Relaxed crystal structures

CuBe (P213), relaxed in r2SCAN:
{"group": "P2_13", "cell": {"a": 4.277}, "sites": [["Cu", "4a", 0.147, 0.147, 0.147], ["Be", "4a", 0.8474, 0.8474, 0.8474]]}

Cu2Be3B (R-3m), relaxed in r2SCAN:
{"group": "R-3m", "cell": {"a": 4.204, "c": 9.795}, "sites": [["B", "3a", 0, 0, 0], ["Be", "9d", 0.5, 0, 0.5], ["Cu", "6c", 0, 0, 0.3741]]}

CuBe (Pm-3m), relaxed in PBEsol:
{"group": "Pm-3m", "cell": {"a": 2.664}, "sites": [["Cu", "1a", 0, 0, 0], ["Be", "1b", 0.5, 0.5, 0.5]]}

NiCu3Be4 (Im-3m), relaxed in r2SCAN:
{"group": "Im-3m", "cell": {"a": 5.307}, "sites": [["Ni", "2a", 0, 0, 0], ["Cu", "6b", 0, 0.5, 0.5], ["Be", "8c", 0.25, 0.25, 0.25]]}

CoCu3Be4 (Im-3m), relaxed in r2SCAN:
{"group": "Im-3m", "cell": {"a": 5.308}, "sites": [["Co", "2a", 0, 0, 0], ["Cu", "6b", 0, 0.5, 0.5], ["Be", "8c", 0.25, 0.25, 0.25]]}

RhCu3Be4 (Im-3m), relaxed in r2SCAN:
{"group": "Im-3m", "cell": {"a": 5.405}, "sites": [["Rh", "2a", 0, 0, 0], ["Cu", "6b", 0, 0.5, 0.5], ["Be", "8c", 0.25, 0.25, 0.25]]}

Cu5Be7 (R-3m), relaxed in r2SCAN:
{"group": "R-3m", "cell": {"a": 4.276, "c": 21.013}, "sites": [["Cu", "3a", 0, 0, 0], ["Be", "3b", 0, 0, 0.5], ["Cu", "6c", 0, 0, 0.1872], ["Cu", "6c", 0, 0, 0.3105], ["Be", "18h", 0.499, 0.501, 0.248]]}

NiCu4Be7 (R-3m), relaxed in r2SCAN:
{"group": "R-3m", "cell": {"a": 4.273, "c": 20.846}, "sites": [["Ni", "3a", 0, 0, 0], ["Be", "3b", 0, 0, 0.5], ["Cu", "6c", 0, 0, 0.1873], ["Cu", "6c", 0, 0, 0.3116], ["Be", "18h", 0.4997, 0.5003, 0.2494]]}

Cu6Be7 (R-3m), relaxed in r2SCAN:
{"group": "R-3m", "cell": {"a": 4.275, "c": 23.087}, "sites": [["Be", "3a", 0, 0, 0], ["Be", "18h", 0.8334, 0.1666, 0.2566], ["Cu", "6c", 0, 0, 0.1678], ["Cu", "6c", 0, 0, 0.3463], ["Cu", "6c", 0, 0, 0.4509]]}

Cu7Be6 (R-3m), relaxed in r2SCAN:
{"group": "R-3m", "cell": {"a": 4.325, "c": 23.375}, "sites": [["Cu", "3a", 0, 0, 0], ["Be", "18h", 0.8347, 0.1653, 0.2547], ["Cu", "6c", 0, 0, 0.1678], ["Cu", "6c", 0, 0, 0.3471], ["Cu", "6c", 0, 0, 0.4511]]}

Li2Cu5Be6 (R-3m), relaxed in r2SCAN:
{"group": "R-3m", "cell": {"a": 4.349, "c": 24.016}, "sites": [["Cu", "3a", 0, 0, 0], ["Be", "18h", 0.833, 0.167, 0.2511], ["Cu", "6c", 0, 0, 0.167], ["Li", "6c", 0, 0, 0.3498], ["Cu", "6c", 0, 0, 0.4514]]}

NiCu5Be7 (R3m), relaxed in r2SCAN:
{"group": "R3m", "cell": {"a": 4.252, "c": 23.106}, "sites": [["Be", "3a", 0, 0, 0], ["Be", "9b", 0.8335, 0.1665, 0.2564], ["Be", "9b", 0.1669, 0.8331, 0.7445], ["Cu", "3a", 0, 0, 0.1676], ["Cu", "3a", 0, 0, 0.832], ["Cu", "3a", 0, 0, 0.3459], ["Cu", "3a", 0, 0, 0.6526], ["Ni", "3a", 0, 0, 0.4497], ["Cu", "3a", 0, 0, 0.548]]}

Cu7Be6 (I4/mmm), relaxed in r2SCAN:
{"group": "I4/mmm", "cell": {"a": 2.664, "c": 35.515}, "sites": [["Cu", "2a", 0, 0, 0], ["Cu", "4e", 0, 0, 0.0757], ["Cu", "4e", 0, 0, 0.1515], ["Cu", "4e", 0, 0, 0.2265], ["Be", "4e", 0, 0, 0.4621], ["Be", "4e", 0, 0, 0.3864], ["Be", "4e", 0, 0, 0.3109]]}

Cu7Be6 (P4/m), relaxed in r2SCAN:
{"group": "P4/m", "cell": {"a": 9.746, "c": 2.66}, "sites": [["Cu", "1a", 0, 0, 0], ["Be", "4j", 0.2288, 0.1557, 0], ["Be", "4j", 0.0767, 0.3921, 0], ["Be", "4j", 0.4603, 0.3095, 0], ["Cu", "1d", 0.5, 0.5, 0.5], ["Cu", "4k", 0.04, 0.2065, 0.5], ["Cu", "4k", 0.7314, 0.6514, 0.5], ["Cu", "4k", 0.5793, 0.8818, 0.5]]}
